Relaxed structures: P63mc BeO(10-10) on P-421m BaTe3(100)

3 cells of BeO(10-10) on 1 of BaTe3(100), with [0001] along [001]; the film is strained by +1.4% and −1.2% in the plane and +0.1% along its normal. The learned potential PET-MAD placed the film on the substrate, for up to three pairs of terminations. DFT then relaxed up to 6 Å on each side of the interface, with the rest of the substrate held and the rest of the film rigid, and the same atoms of each slab alone.

The interface (6 Ba, 42 Be, 42 O and 18 Te atoms), relaxed in r2SCAN+rVV10:
108
Lattice="4.4264 0 0 0 7.9709 0 0 0 53.76" pbc="T T F"
Te 2.178 1.982 7.07
Te 3.931 0.34 8.508
Ba 0.004 3.974 9.07
Te 2.253 6.573 10.13
Te 2.222 2.357 11.196
Ba 0 0 12.745
Te 0.537 3.985 12.745
Te 2.197 5.586 14.346
Te 2.229 1.601 15.13
Te 3.889 0 16.731
Ba 0 3.985 16.731
Te 2.229 6.37 18.331
Te 2.197 2.385 19.116
Ba 0 0 20.716
Te 0.537 3.985 20.716
Te 2.197 5.586 22.317
Te 2.229 1.601 23.101
Te 3.889 0 24.702
Ba 0 3.985 24.702
Te 2.185 6.377 26.252
Te 2.114 2.29 27.105
Te 0.244 3.935 28.494
Ba 4.326 7.91 28.607
Te 2.162 5.473 29.875
O 4.235 2.266 32.128
O 4.234 7.582 32.095
Be 1.342 4.941 32.236
O 4.236 4.933 32.211
Be 1.295 2.285 32.377
Be 1.3 7.565 32.385
O 1.99 0.94 32.835
Be 3.668 0.943 32.78
Be 3.665 3.603 32.798
Be 3.671 6.25 32.831
O 1.991 3.595 32.869
O 1.993 6.271 32.925
O 4.206 0.936 34.435
Be 1.426 0.94 34.489
Be 1.427 3.608 34.468
O 4.206 3.59 34.457
Be 1.43 6.247 34.488
O 4.207 6.265 34.463
O 1.988 2.267 35.219
Be 3.663 2.269 35.209
O 1.991 4.923 35.232
Be 3.665 4.923 35.211
O 1.989 7.59 35.23
Be 3.662 7.584 35.216
Be 1.44 2.27 36.779
O 4.202 2.268 36.775
Be 1.44 4.927 36.779
O 4.202 4.925 36.775
Be 1.44 7.584 36.779
O 4.202 7.582 36.775
O 1.989 0.94 37.561
Be 3.653 0.942 37.557
O 1.989 3.597 37.561
Be 3.653 3.599 37.557
O 1.989 6.254 37.561
Be 3.653 6.256 37.557
Be 1.44 0.942 39.11
O 4.202 0.94 39.107
Be 1.44 3.599 39.11
O 4.202 3.596 39.107
Be 1.44 6.256 39.11
O 4.202 6.253 39.107
O 1.989 2.268 39.892
Be 3.653 2.27 39.888
O 1.989 4.925 39.892
Be 3.653 4.927 39.888
O 1.989 7.582 39.892
Be 3.653 7.584 39.888
Be 1.44 2.27 41.442
O 4.202 2.268 41.438
Be 1.44 4.927 41.442
O 4.202 4.925 41.438
Be 1.44 7.584 41.442
O 4.202 7.582 41.438
O 1.989 0.94 42.224
Be 3.653 0.942 42.22
O 1.989 3.597 42.224
Be 3.653 3.599 42.22
O 1.989 6.254 42.224
Be 3.653 6.256 42.22
Be 1.452 0.94 43.78
O 4.207 0.941 43.771
Be 1.452 3.597 43.78
O 4.207 3.598 43.771
Be 1.452 6.254 43.78
O 4.207 6.255 43.771
O 1.996 2.269 44.536
Be 3.638 2.27 44.502
O 1.996 4.926 44.536
Be 3.638 4.927 44.502
O 1.996 7.583 44.536
Be 3.638 7.584 44.502
O 4.207 2.269 46.129
O 4.207 4.926 46.129
O 4.207 7.583 46.129
Be 1.456 2.27 46.193
Be 1.456 4.927 46.193
Be 1.456 7.584 46.193
Be 3.507 0.941 46.604
Be 3.507 3.598 46.604
Be 3.507 6.255 46.604
O 2.022 0.942 46.83
O 2.022 3.599 46.83
O 2.022 6.255 46.83

The slab of P-421m BaTe3(100) alone (6 Ba and 18 Te atoms), relaxed in r2SCAN+rVV10:
24
Lattice="4.4264 0 0 0 7.9709 0 0 0 38.4" pbc="T T F"
Te 2.178 1.982 7.542
Te 3.931 0.34 8.979
Ba 0.004 3.974 9.542
Te 2.253 6.573 10.602
Te 2.222 2.357 11.668
Ba 0 0 13.217
Te 0.537 3.985 13.217
Te 2.197 5.586 14.818
Te 2.229 1.601 15.602
Te 3.889 0 17.203
Ba 0 3.985 17.203
Te 2.229 6.37 18.803
Te 2.197 2.385 19.587
Ba 0 0 21.188
Te 0.537 3.985 21.188
Te 2.197 5.586 22.789
Te 2.229 1.601 23.573
Te 3.889 0 25.174
Ba 0 3.985 25.174
Te 2.217 6.348 26.718
Te 2.18 2.603 27.791
Ba 0.01 7.95 28.863
Te 0.488 4.322 29.38
Te 2.25 5.929 30.832

The strained slab of P63mc BeO(10-10) alone (42 Be and 42 O atoms), relaxed in r2SCAN+rVV10:
84
Lattice="4.4264 0 0 0 7.9709 0 0 0 28" pbc="T T F"
O 4.196 2.23 6.66
O 4.196 4.887 6.66
O 4.196 7.544 6.66
Be 1.253 2.23 6.876
Be 1.253 4.887 6.876
Be 1.253 7.544 6.876
Be 3.629 0.901 7.289
Be 3.629 3.558 7.289
Be 3.629 6.215 7.289
O 1.951 0.901 7.357
O 1.951 3.558 7.357
O 1.952 6.215 7.357
Be 1.387 0.901 8.987
O 4.17 0.901 8.957
Be 1.388 3.558 8.987
O 4.171 3.558 8.957
Be 1.388 6.215 8.987
O 4.171 6.215 8.958
O 1.953 2.23 9.724
Be 3.63 2.229 9.713
O 1.954 4.887 9.724
Be 3.63 4.886 9.713
O 1.953 7.544 9.724
Be 3.63 7.543 9.713
Be 1.403 2.231 11.279
O 4.165 2.228 11.276
Be 1.403 4.888 11.279
O 4.165 4.885 11.276
Be 1.403 7.545 11.279
O 4.165 7.542 11.276
O 1.952 0.9 12.061
Be 3.616 0.902 12.057
O 1.952 3.557 12.061
Be 3.616 3.559 12.057
O 1.952 6.214 12.061
Be 3.616 6.216 12.057
Be 1.403 0.902 13.611
O 4.165 0.9 13.607
Be 1.403 3.559 13.611
O 4.165 3.557 13.607
Be 1.403 6.216 13.611
O 4.165 6.214 13.607
O 1.952 2.229 14.393
Be 3.616 2.23 14.389
O 1.952 4.886 14.393
Be 3.616 4.887 14.389
O 1.952 7.542 14.393
Be 3.616 7.544 14.389
Be 1.403 2.231 15.942
O 4.165 2.228 15.939
Be 1.403 4.888 15.942
O 4.165 4.885 15.939
Be 1.403 7.545 15.942
O 4.165 7.542 15.939
O 1.952 0.9 16.724
Be 3.616 0.902 16.721
O 1.952 3.557 16.724
Be 3.616 3.559 16.721
O 1.952 6.214 16.724
Be 3.616 6.216 16.721
Be 1.415 0.9 18.281
O 4.17 0.901 18.271
Be 1.415 3.557 18.281
O 4.17 3.558 18.271
Be 1.415 6.214 18.281
O 4.17 6.215 18.271
O 1.959 2.229 19.037
Be 3.601 2.23 19.003
O 1.959 4.886 19.037
Be 3.601 4.887 19.003
O 1.959 7.543 19.037
Be 3.601 7.544 19.003
O 4.17 2.229 20.63
O 4.17 4.886 20.63
O 4.17 7.543 20.63
Be 1.419 2.23 20.693
Be 1.419 4.887 20.693
Be 1.419 7.544 20.693
Be 3.47 0.901 21.105
Be 3.47 3.558 21.105
Be 3.47 6.215 21.105
O 1.985 0.902 21.331
O 1.985 3.559 21.331
O 1.985 6.216 21.331
